Relaxed structures: In0.1875Al0.25Ga0.5625As0.375P0.625/GaAs on GaAs(001)

Each layer is strained to the substrate's lattice, and an alloy is one quasirandom cell.

Bulk In0.1875Al0.25Ga0.5625As0.375P0.625, strained in its (001) plane (4 Al, 6 As, 9 Ga, 3 In and 10 P atoms), relaxed in r2SCAN+rVV10:
32
Lattice="7.9917 0 0 0 7.9917 0 0 0 11.1093" pbc="T T T"
Ga 0.025 0.023 0.694
In 0.022 3.959 0.723
Ga 3.988 4.019 0.69
Ga 3.981 7.973 0.671
P 2.024 0.009 2.048
P 5.983 7.911 1.965
P 5.894 4.091 2.072
P 2.113 3.994 2.155
Al 2.079 1.974 3.423
In 5.909 1.978 3.438
Al 1.989 6.026 3.407
Ga 5.991 6.028 3.413
P 0 6.08 4.726
As 0.1 1.913 4.819
P 3.887 2 4.938
As 3.984 6.005 4.851
Ga 3.974 0.035 6.237
Al 0.012 7.929 6.216
Ga 3.94 3.97 6.278
In 0.053 4.057 6.267
As 5.977 0.004 7.626
As 5.9 3.983 7.733
As 2.005 7.985 7.654
P 2.095 3.991 7.759
Ga 2.082 5.977 9.036
Al 2.026 2.004 9.085
Ga 5.968 1.961 9.115
Ga 5.906 6.021 9.074
As 0.017 6.069 10.341
P 0.008 1.906 10.37
P 3.993 1.993 10.474
P 3.974 6 10.451

A superlattice of the two layers (6 Al, 32 As, 37 Ga, 5 In and 16 P atoms), relaxed in r2SCAN:
96
Lattice="7.9917 0 0 0 7.9917 0 0 0 33.6178" pbc="T T T"
In 0.03 4.005 0.711
Ga 3.985 4.037 0.712
Ga 0.018 7.98 0.701
Ga 3.988 7.961 0.674
P 5.982 7.901 1.978
P 2.024 7.991 2.049
P 5.905 4.105 2.076
P 2.106 4.003 2.167
Al 2.075 1.971 3.42
In 5.92 1.983 3.436
Al 1.991 6.029 3.425
Ga 5.992 6.028 3.435
P 0.003 6.082 4.743
As 0.105 1.912 4.827
P 3.889 2.002 4.929
As 3.984 6.005 4.866
Ga 3.975 0.042 6.239
Al 0.015 7.931 6.227
Ga 3.938 3.965 6.284
In 0.053 4.056 6.279
As 5.976 0.006 7.63
As 5.897 3.981 7.741
As 2.008 7.989 7.659
P 2.099 3.99 7.768
Ga 2.086 5.98 9.042
Al 2.03 2.004 9.092
Ga 5.967 1.959 9.122
Ga 5.903 6.023 9.079
As 0.018 6.068 10.342
P 0.011 1.906 10.368
P 3.992 1.986 10.486
P 3.973 6.004 10.462
Ga 0.028 0.025 11.798
In 0.02 3.957 11.831
Ga 3.987 4.018 11.8
Ga 3.978 7.971 11.807
P 6.001 7.907 13.081
P 2.002 0.007 13.179
P 5.893 4.084 13.179
P 2.111 3.988 13.263
Al 2.066 1.98 14.546
Al 1.973 6.011 14.523
Ga 6.015 6.02 14.519
In 5.923 1.973 14.55
As 3.992 6.022 15.919
P 7.99 5.996 15.878
As 0.093 1.999 15.97
P 3.892 1.976 16.034
Ga 3.977 3.983 17.305
Ga 0.008 4.06 17.289
Ga 0.01 7.929 17.292
Ga 3.976 0.017 17.35
As 1.989 4.023 18.731
As 5.994 4.002 18.699
As 1.979 7.968 18.749
As 6.003 7.988 18.714
Ga 1.98 2.002 20.124
Ga 6.007 2.002 20.118
Ga 5.987 5.992 20.129
Ga 2 5.991 20.168
As 3.995 1.998 21.526
As 7.988 2.001 21.552
As 4.003 5.993 21.56
As 7.98 5.991 21.554
Ga 3.997 0.006 22.958
Ga 7.987 0 22.961
Ga 3.997 3.988 22.957
Ga 7.987 3.996 22.963
As 1.997 0.001 24.374
As 5.992 0.002 24.378
As 1.996 3.994 24.371
As 5.993 3.993 24.375
Ga 1.996 2 25.788
Ga 5.995 2 25.788
Ga 1.997 5.991 25.789
Ga 5.995 5.991 25.789
As 3.998 2.006 27.193
As 7.99 1.999 27.204
As 0 5.992 27.211
As 3.996 5.985 27.198
Ga 4 0.002 28.587
Ga 7.99 0.005 28.621
Ga 3.999 3.993 28.624
Ga 7.99 3.99 28.625
As 2.021 0.013 30.004
As 5.974 0.003 30.019
As 1.999 3.984 30.039
As 5.995 3.993 30.05
Ga 2.011 6.01 31.406
Ga 5.983 6.008 31.447
Ga 2.026 1.982 31.459
Ga 5.974 1.984 31.458
As 0.004 1.907 32.825
As 0.022 6.083 32.798
As 4.002 2.009 32.921
As 3.976 5.989 32.853
